Relaxed point defects in Cd8In8Li3Ag5S24 (P2)

Each is one defect in a periodic cell, named by the atoms that it adds and removes. Nearby atoms may have rearranged, and its site needn't be the most stable one. Unless it was free, the lattice is the bulk crystal's, which may come from another functional.

One Ag vacancy (Ag19Cd32In32Li12S96), relaxed in r2SCAN:
191
Lattice="-0.0004 0 11.7576 -11.695 0 -5.8784 0 -34.1735 0" pbc="T T T"
Ag -11.692 -22.671 -5.876
In -11.693 -5.96 -5.876
In -11.643 -17.109 -5.846
S -10.207 -15.641 -4.515
S -10.217 -32.703 -4.436
S -10.249 -4.442 -4.428
S -10.222 -27.039 -4.288
S -10.187 -21.3 -4.35
S -10.249 -10.098 -4.289
Ag -8.838 -17.164 -3.022
In -11.64 -14.368 -2.993
In -8.742 -11.586 -2.985
Cd -8.771 -34.169 -2.943
Cd -11.692 -31.118 -2.941
Cd -5.851 -31.117 -2.94
Li -8.772 -28.344 -2.937
In -5.847 -25.573 -2.938
In -8.771 -22.768 -2.936
Li -11.693 -19.94 -2.936
Li -5.848 -19.941 -2.94
Cd -8.772 -6.028 -2.929
Cd -5.847 -2.98 -2.939
S -7.32 -27.041 -1.589
S -7.295 -10.104 -1.604
S -10.166 -29.823 -1.452
S -4.321 -29.824 -1.453
S -10.244 -24.162 -1.501
S -4.394 -24.163 -1.502
S -7.354 -21.297 -1.524
S -7.263 -15.769 -1.501
S -4.397 -12.958 -1.526
S -10.236 -12.937 -1.512
S -4.456 -7.32 -1.462
S -10.235 -1.482 -1.485
S -4.387 -1.482 -1.486
S -7.326 -32.703 -1.447
S -10.271 -18.587 -1.436
S -4.431 -18.602 -1.417
S -10.298 -7.329 -1.448
S -7.294 -4.438 -1.441
In -8.771 -31.186 0
In -2.923 -31.182 0.001
Cd -5.847 -28.198 0.001
Cd 0.001 -28.194 -0.001
Ag -8.771 -25.653 0
Ag -2.924 -25.658 0
Ag -5.843 -22.663 0.003
In -8.771 -19.944 0
In -2.906 -19.947 0.005
In -11.686 -17.145 0.002
In -5.857 -17.145 -0.001
Ag -8.771 -14.375 0
Ag -2.922 -14.382 -0.004
Ag -5.847 -11.475 -0.005
Cd -8.771 -8.976 0
Cd -2.926 -8.941 -0.008
In -11.694 -5.965 0
In -5.849 -5.965 0
Cd -2.927 -2.951 -0.001
Cd -8.771 -2.946 0
Cd -5.847 -0.016 0
Cd -0.001 -0.021 -0.001
S -10.217 -32.703 1.447
S -4.371 -32.699 1.445
S -7.272 -18.587 1.437
S -1.396 -18.585 1.424
S -7.245 -7.329 1.448
S -1.403 -7.317 1.45
S -10.249 -4.438 1.442
S -4.403 -4.441 1.443
S -7.377 -29.823 1.453
S -1.526 -29.822 1.453
S -7.299 -24.162 1.501
S -1.454 -24.165 1.503
S -10.189 -21.297 1.524
S -4.333 -21.294 1.527
S -10.279 -15.769 1.502
S -4.457 -15.749 1.497
S -7.307 -12.937 1.513
S -1.457 -12.941 1.5
S -7.308 -1.482 1.486
S -1.465 -1.484 1.484
S -10.223 -27.041 1.59
S -4.375 -27.043 1.592
S -10.247 -10.104 1.605
S -4.4 -10.092 1.588
Cd -8.772 -34.169 2.944
Cd -2.924 -34.163 2.94
Cd -11.692 -31.117 2.941
Cd -5.851 -31.118 2.941
Li -2.924 -28.351 2.94
Li -8.771 -28.344 2.938
In -5.848 -25.573 2.938
In 0 -25.573 2.941
In -8.772 -22.768 2.937
In -2.924 -22.771 2.94
Li -5.85 -19.94 2.937
Ag -2.924 -17.22 2.94
In -2.924 -11.559 2.94
Li -5.848 -8.79 2.947
Li 0 -8.79 2.932
Cd -8.77 -6.028 2.929
Cd -2.924 -6.02 2.94
Cd -5.846 -2.976 2.94
Cd -0.002 -2.976 2.939
Ag -8.705 -17.164 3.023
In -5.903 -14.368 2.993
In -11.64 -14.301 2.996
In -8.801 -11.586 2.986
S -7.32 -27.039 4.288
S -1.473 -27.043 4.287
S -7.294 -10.098 4.289
S -1.448 -10.092 4.291
S -7.326 -32.703 4.436
S -1.477 -32.699 4.434
S -10.165 -29.82 4.426
S -4.322 -29.822 4.426
S -10.242 -24.163 4.373
S -4.394 -24.165 4.376
S -7.356 -21.3 4.35
S -1.515 -21.294 4.352
S -1.39 -15.749 4.382
S -10.107 -13.058 4.446
S -4.391 -12.941 4.379
S -10.295 -7.314 4.426
S -4.445 -7.317 4.429
S -7.294 -4.442 4.429
S -1.444 -4.441 4.436
S -10.233 -1.488 4.397
S -4.383 -1.484 4.395
S -10.285 -18.6 4.453
S -4.452 -18.585 4.455
S -7.336 -15.641 4.516
In -5.9 -17.109 5.847
Ag -11.607 -11.545 5.826
In -8.772 -31.182 5.879
In -2.925 -31.182 5.878
Cd -5.848 -28.194 5.88
Cd -0.001 -28.198 5.878
Ag -8.772 -25.652 5.879
Ag -2.923 -25.658 5.879
Ag -5.851 -22.671 5.876
Ag -0.005 -22.663 5.876
In -8.772 -19.947 5.879
In -2.942 -19.947 5.874
Ag -2.926 -14.382 5.883
Ag -5.936 -11.545 5.932
Ag -0.001 -11.475 5.884
Cd -8.772 -8.952 5.879
Cd -2.922 -8.941 5.887
In -5.85 -5.96 5.877
Cd -8.772 -2.961 5.879
Cd -2.921 -2.951 5.88
Cd -5.847 -0.021 5.88
Cd -0.001 -0.016 5.879
S -4.372 -32.7 7.323
S -7.378 -29.82 7.332
S -1.527 -29.824 7.332
S -7.258 -18.6 7.305
S -1.417 -18.602 7.296
S -7.436 -13.058 7.312
S -7.248 -7.314 7.332
S -1.392 -7.32 7.341
S -4.402 -4.439 7.321
S -7.302 -24.163 7.385
S -1.454 -24.163 7.381
S -4.344 -21.302 7.407
S -4.448 -15.769 7.367
S -1.451 -12.958 7.405
S -4.41 -10.114 7.449
S -7.31 -1.488 7.361
S -1.461 -1.482 7.365
S -4.375 -27.042 7.471
Cd -2.924 -34.162 8.818
Li -2.924 -28.351 8.818
In -0.001 -25.573 8.817
In -2.924 -22.77 8.818
Li 0 -19.941 8.819
Ag -2.924 -17.221 8.818
In -5.903 -14.301 8.762
In -2.924 -11.546 8.818
Li -5.848 -8.798 8.802
Li 0 -8.798 8.835
Cd -2.924 -6.019 8.818
Cd 0 -2.98 8.818
S -1.473 -27.042 10.165
S -1.504 -21.302 10.229
S -1.438 -10.114 10.187
S -1.476 -32.7 10.313
S -1.4 -15.769 10.27
S -1.446 -4.439 10.315
